Relaxed point defects in NbPt3 (Pmmn)

Each is one defect in a periodic cell, named by the atoms that it adds and removes. Nearby atoms may have rearranged, and its site needn't be the most stable one. Unless it was free, the lattice is the bulk crystal's, which may come from another functional.

One interstitial H atom (HNb4Pt12), relaxed in r2SCAN with the lattice free:
17
Lattice="-4.6289 0 4.9201 9.2541 0 -0.0035 -23.1353 5.5656 0.0088" pbc="T T T"
Nb -3.418 1.396 0.75
Nb 1.209 1.42 0.748
Pt -12.68 4.191 0.711
Pt -17.299 4.191 0.763
Pt -1.13 0.042 1.631
Pt 3.524 0.014 1.638
Pt -10.357 2.802 1.644
Pt -5.758 2.774 1.633
H -13.523 4.191 2.513
Pt 5.823 0.012 3.242
Pt -8.058 2.804 3.247
Pt 1.231 0.048 3.26
Pt -12.65 2.768 3.266
Pt -5.736 1.415 4.14
Pt -1.109 1.401 4.139
Nb -19.611 4.191 4.13
Nb -15.024 4.191 4.175
